Relaxed surfaces of ZnTi4Ir2Au2 (I4/mmm)

Miller indices refer to the conventional cell with roughly a = 3.0 Å, c = 30.2 Å. A slab's termination, or an adsorbate's site, needn't be the most stable one. Unless it was free, the lattice is the bulk crystal's, which may come from another functional.

A (001) slab (4 Au, 4 Ir, 8 Ti and 2 Zn atoms, net moment 0.1 μB), relaxed in r2SCAN:
18
Lattice="2.9393 0 0 0 2.9393 0 0 0 45.3378" pbc="T T F"
Au 0 0 7.404
Ti 1.47 1.47 9.292
Ir 0 0 11.052
Ti 1.47 1.47 12.701
Zn 0 0 14.478
Ti 1.47 1.47 16.25
Ir 0 0 17.884
Ti 1.47 1.47 19.666
Au 0 0 21.594
Au 1.47 1.47 23.744
Ti 0 0 25.672
Ir 1.47 1.47 27.454
Ti 0 0 29.088
Zn 1.47 1.47 30.859
Ti 0 0 32.637
Ir 1.47 1.47 34.285
Ti 0 0 36.046
Au 1.47 1.47 37.934

A (001) slab with H added as an adsorbate (20 Au, 1 H, 20 Ir, 40 Ti and 10 Zn atoms, net moment 0.2 μB), relaxed in r2SCAN with the first 45 atoms held:
91
Lattice="2.9393 5.8785 0 -5.8785 2.9393 0 0 0 45.3378" pbc="T T F"
Au 0 0 6.154
Au -2.939 2.939 6.154
Au 0 2.939 6.154
Au -2.939 5.879 6.154
Au 0 5.879 6.154
Ti -1.47 1.47 8.042
Ti -4.409 4.409 8.042
Ti -1.47 4.409 8.042
Ti 1.47 4.409 8.042
Ti -1.47 7.348 8.042
Ir 0 0 9.802
Ir -2.939 2.939 9.802
Ir 0 2.939 9.802
Ir -2.939 5.879 9.802
Ir 0 5.879 9.802
Ti -1.47 1.47 11.451
Ti -4.409 4.409 11.451
Ti -1.47 4.409 11.451
Ti 1.47 4.409 11.451
Ti -1.47 7.348 11.451
Zn 0 0 13.228
Zn -2.939 2.939 13.228
Zn 0 2.939 13.228
Zn -2.939 5.879 13.228
Zn 0 5.879 13.228
Ti -1.47 1.47 15
Ti -4.409 4.409 15
Ti -1.47 4.409 15
Ti 1.47 4.409 15
Ti -1.47 7.348 15
Ir 0 0 16.634
Ir -2.939 2.939 16.634
Ir 0 2.939 16.634
Ir -2.939 5.879 16.634
Ir 0 5.879 16.634
Ti -1.47 1.47 18.416
Ti -4.409 4.409 18.416
Ti -1.47 4.409 18.416
Ti 1.47 4.409 18.416
Ti -1.47 7.348 18.416
Au 0 0 20.344
Au -2.939 2.939 20.344
Au 0 2.939 20.344
Au -2.939 5.879 20.344
Au 0 5.879 20.344
Au -1.469 1.47 22.499
Au -4.409 4.409 22.499
Au -1.47 4.409 22.499
Au 1.47 4.409 22.498
Au -1.469 7.348 22.499
Ti 0 0 24.428
Ti -2.939 2.939 24.428
Ti 0 2.94 24.428
Ti -2.939 5.879 24.428
Ti 0 5.878 24.428
Ir -1.47 1.47 26.202
Ir -4.409 4.409 26.202
Ir -1.47 4.409 26.204
Ir 1.47 4.409 26.203
Ir -1.469 7.348 26.204
Ti 0 0.001 27.84
Ti -2.939 2.939 27.84
Ti 0 2.938 27.84
Ti -2.94 5.879 27.841
Ti 0.001 5.878 27.841
Zn -1.471 1.47 29.618
Zn -4.408 4.409 29.618
Zn -1.471 4.408 29.614
Zn 1.47 4.409 29.615
Zn -1.468 7.349 29.614
Ti -2.939 2.939 31.394
Ti 0.001 2.942 31.389
Ti -2.936 5.88 31.394
Ti -0.004 5.877 31.394
Ti 2.938 5.876 31.389
Ir -1.467 1.47 33.023
Ir -4.412 4.409 33.023
Ir -1.472 4.407 33.043
Ir 1.47 4.409 33.036
Ir -1.467 7.35 33.043
Ti -2.939 2.939 34.81
Ti 0.013 2.94 34.797
Ti -2.957 5.84 34.8
Ti 0.018 5.917 34.8
Ti 2.927 5.878 34.797
Au -1.463 1.495 36.739
Au -4.416 4.384 36.739
Au -1.463 4.429 36.678
Au 1.47 4.409 36.674
Au -1.477 7.329 36.678
H 0 1.47 37.845

A (001) slab with H added as an adsorbate (20 Au, 1 H, 20 Ir, 40 Ti and 10 Zn atoms, net moment 0.2 μB), relaxed in r2SCAN with the first 45 atoms held:
91
Lattice="2.9393 5.8785 0 -5.8785 2.9393 0 0 0 45.3378" pbc="T T F"
Au 0 0 6.154
Au -2.939 2.939 6.154
Au 0 2.939 6.154
Au -2.939 5.879 6.154
Au 0 5.879 6.154
Ti -1.47 1.47 8.042
Ti -4.409 4.409 8.042
Ti -1.47 4.409 8.042
Ti 1.47 4.409 8.042
Ti -1.47 7.348 8.042
Ir 0 0 9.802
Ir -2.939 2.939 9.802
Ir 0 2.939 9.802
Ir -2.939 5.879 9.802
Ir 0 5.879 9.802
Ti -1.47 1.47 11.451
Ti -4.409 4.409 11.451
Ti -1.47 4.409 11.451
Ti 1.47 4.409 11.451
Ti -1.47 7.348 11.451
Zn 0 0 13.228
Zn -2.939 2.939 13.228
Zn 0 2.939 13.228
Zn -2.939 5.879 13.228
Zn 0 5.879 13.228
Ti -1.47 1.47 15
Ti -4.409 4.409 15
Ti -1.47 4.409 15
Ti 1.47 4.409 15
Ti -1.47 7.348 15
Ir 0 0 16.634
Ir -2.939 2.939 16.634
Ir 0 2.939 16.634
Ir -2.939 5.879 16.634
Ir 0 5.879 16.634
Ti -1.47 1.47 18.416
Ti -4.409 4.409 18.416
Ti -1.47 4.409 18.416
Ti 1.47 4.409 18.416
Ti -1.47 7.348 18.416
Au 0 0 20.344
Au -2.939 2.939 20.344
Au 0 2.939 20.344
Au -2.939 5.879 20.344
Au 0 5.879 20.344
Au -1.468 1.468 22.5
Au -4.409 4.408 22.503
Au -1.472 4.409 22.5
Au 1.468 4.406 22.5
Au -1.469 7.349 22.5
Ti -2.936 2.935 24.431
Ti -0.004 2.941 24.431
Ti -2.937 5.881 24.431
Ti -0.001 5.877 24.431
Ti 2.935 5.874 24.431
Ir -1.471 1.468 26.209
Ir -4.41 4.408 26.194
Ir -1.47 4.408 26.208
Ir 1.468 4.408 26.209
Ir -1.471 7.346 26.208
Ti -5.872 2.942 27.843
Ti -2.945 2.946 27.843
Ti 0.003 2.93 27.843
Ti -2.948 5.873 27.843
Ti -0.002 5.877 27.843
Zn -1.466 1.466 29.61
Zn -1.477 4.41 29.611
Zn 1.466 4.402 29.61
Zn -1.469 7.352 29.611
Zn -4.411 4.408 29.654
Ti -2.927 2.916 31.389
Ti -0.016 2.96 31.389
Ti -2.92 5.891 31.39
Ti -0.002 5.876 31.395
Ti 2.915 5.863 31.389
Ir -4.411 4.407 32.93
Ir -1.466 1.465 33.045
Ir -1.477 4.411 33.045
Ir 1.464 4.402 33.047
Ir -1.468 7.353 33.043
Ti 0.061 2.867 34.817
Ti -5.811 3 34.818
Ti -3.004 3.007 34.818
Ti -3.011 5.814 34.818
Ti -0.003 5.879 34.77
Au -1.503 1.482 36.682
Au -1.443 4.393 36.682
Au 1.481 4.436 36.681
Au -1.487 7.316 36.684
Au -4.413 4.406 36.878
H -4.429 4.397 38.533

A (001) slab with OH added as an adsorbate (20 Au, 1 H, 20 Ir, 1 O, 40 Ti and 10 Zn atoms, net moment 0.2 μB), relaxed in r2SCAN with the first 45 atoms held:
92
Lattice="2.9393 5.8785 0 -5.8785 2.9393 0 0 0 45.3378" pbc="T T F"
Au 0 0 6.154
Au -2.939 2.939 6.154
Au 0 2.939 6.154
Au -2.939 5.879 6.154
Au 0 5.879 6.154
Ti -1.47 1.47 8.042
Ti -4.409 4.409 8.042
Ti -1.47 4.409 8.042
Ti 1.47 4.409 8.042
Ti -1.47 7.348 8.042
Ir 0 0 9.802
Ir -2.939 2.939 9.802
Ir 0 2.939 9.802
Ir -2.939 5.879 9.802
Ir 0 5.879 9.802
Ti -1.47 1.47 11.451
Ti -4.409 4.409 11.451
Ti -1.47 4.409 11.451
Ti 1.47 4.409 11.451
Ti -1.47 7.348 11.451
Zn 0 0 13.228
Zn -2.939 2.939 13.228
Zn 0 2.939 13.228
Zn -2.939 5.879 13.228
Zn 0 5.879 13.228
Ti -1.47 1.47 15
Ti -4.409 4.409 15
Ti -1.47 4.409 15
Ti 1.47 4.409 15
Ti -1.47 7.348 15
Ir 0 0 16.634
Ir -2.939 2.939 16.634
Ir 0 2.939 16.634
Ir -2.939 5.879 16.634
Ir 0 5.879 16.634
Ti -1.47 1.47 18.416
Ti -4.409 4.409 18.416
Ti -1.47 4.409 18.416
Ti 1.47 4.409 18.416
Ti -1.47 7.348 18.416
Au 0 0 20.344
Au -2.939 2.939 20.344
Au 0 2.939 20.344
Au -2.939 5.879 20.344
Au 0 5.879 20.344
Au -1.47 1.468 22.5
Au -4.409 4.41 22.501
Au -1.47 4.409 22.5
Au 1.468 4.408 22.501
Au -1.471 7.349 22.5
Ti -2.939 2.937 24.431
Ti -0.004 2.939 24.431
Ti -2.938 5.878 24.431
Ti -0.003 5.88 24.431
Ti 2.938 5.878 24.431
Ir -1.471 1.469 26.209
Ir -4.411 4.408 26.201
Ir -1.471 4.408 26.208
Ir 1.468 4.409 26.201
Ir -1.471 7.348 26.207
Ti -2.943 2.943 27.841
Ti 0.005 2.937 27.843
Ti -2.947 5.88 27.844
Ti -0.001 5.874 27.842
Ti 2.938 5.877 27.843
Zn -1.471 1.464 29.607
Zn -4.41 4.409 29.63
Zn -1.47 4.408 29.609
Zn 1.465 4.407 29.63
Zn -1.472 7.354 29.611
Ti -2.931 2.928 31.394
Ti -0.021 2.94 31.388
Ti -2.924 5.875 31.385
Ti -0.01 5.889 31.394
Ti 2.935 5.88 31.392
Ir -4.409 4.413 32.997
Ir 1.465 4.403 32.996
Ir -1.477 7.353 33.048
Ir -1.468 1.464 33.059
Ir -1.472 4.409 33.054
Ti 0.043 2.943 34.803
Ti -3.014 2.976 34.799
Ti 0.06 5.836 34.799
Ti -2.981 5.879 34.792
Ti -2.939 8.816 34.83
Au -1.492 1.535 36.678
Au -1.479 4.406 36.662
Au -1.455 7.277 36.677
Au -4.443 4.351 36.753
Au 1.485 4.475 36.756
O -4.254 5.88 38.417
H 0.826 2.954 38.958

A (001) slab with OH added as an adsorbate (20 Au, 1 H, 20 Ir, 1 O, 40 Ti and 10 Zn atoms, net moment 0.1 μB), relaxed in r2SCAN with the first 45 atoms held:
92
Lattice="2.9393 5.8785 0 -5.8785 2.9393 0 0 0 45.3378" pbc="T T F"
Au 0 0 6.154
Au -2.939 2.939 6.154
Au 0 2.939 6.154
Au -2.939 5.879 6.154
Au 0 5.879 6.154
Ti -1.47 1.47 8.042
Ti -4.409 4.409 8.042
Ti -1.47 4.409 8.042
Ti 1.47 4.409 8.042
Ti -1.47 7.348 8.042
Ir 0 0 9.802
Ir -2.939 2.939 9.802
Ir 0 2.939 9.802
Ir -2.939 5.879 9.802
Ir 0 5.879 9.802
Ti -1.47 1.47 11.451
Ti -4.409 4.409 11.451
Ti -1.47 4.409 11.451
Ti 1.47 4.409 11.451
Ti -1.47 7.348 11.451
Zn 0 0 13.228
Zn -2.939 2.939 13.228
Zn 0 2.939 13.228
Zn -2.939 5.879 13.228
Zn 0 5.879 13.228
Ti -1.47 1.47 15
Ti -4.409 4.409 15
Ti -1.47 4.409 15
Ti 1.47 4.409 15
Ti -1.47 7.348 15
Ir 0 0 16.634
Ir -2.939 2.939 16.634
Ir 0 2.939 16.634
Ir -2.939 5.879 16.634
Ir 0 5.879 16.634
Ti -1.47 1.47 18.416
Ti -4.409 4.409 18.416
Ti -1.47 4.409 18.416
Ti 1.47 4.409 18.416
Ti -1.47 7.348 18.416
Au 0 0 20.344
Au -2.939 2.939 20.344
Au 0 2.939 20.344
Au -2.939 5.879 20.344
Au 0 5.879 20.344
Au -1.47 1.469 22.502
Au -4.41 4.409 22.502
Au -1.47 4.409 22.501
Au 1.471 4.409 22.502
Au -1.469 7.349 22.502
Ti 0 0 24.435
Ti -2.938 2.941 24.434
Ti -0.001 2.941 24.434
Ti -2.938 5.877 24.434
Ti -0.001 5.877 24.434
Ir -1.47 1.47 26.208
Ir -4.409 4.409 26.208
Ir -1.47 4.409 26.215
Ir 1.469 4.409 26.208
Ir -1.47 7.348 26.208
Ti 0 0 27.849
Ti -2.943 2.938 27.847
Ti 0.002 2.935 27.847
Ti -2.941 5.883 27.847
Ti 0.004 5.88 27.847
Zn -1.473 1.469 29.627
Zn -4.41 4.413 29.627
Zn -1.47 4.409 29.609
Zn 1.47 4.405 29.627
Zn -1.466 7.349 29.627
Ti 0 0 31.391
Ti -2.931 2.947 31.402
Ti -0.008 2.947 31.402
Ti -2.931 5.871 31.402
Ti -0.008 5.871 31.402
Ir -1.47 1.464 33.031
Ir -4.414 4.409 33.031
Ir 1.475 4.408 33.031
Ir -1.469 7.354 33.031
Ir -1.47 4.409 33.082
Ti 0 0 34.769
Ti -2.922 2.895 34.827
Ti 0.044 2.957 34.827
Ti -2.983 5.861 34.827
Ti -0.017 5.923 34.827
Au -1.448 1.507 36.708
Au -4.372 4.387 36.708
Au -1.47 4.409 36.739
Au 1.432 4.43 36.708
Au -1.491 7.311 36.708
O 0 0 38.156
H 0 0 39.122
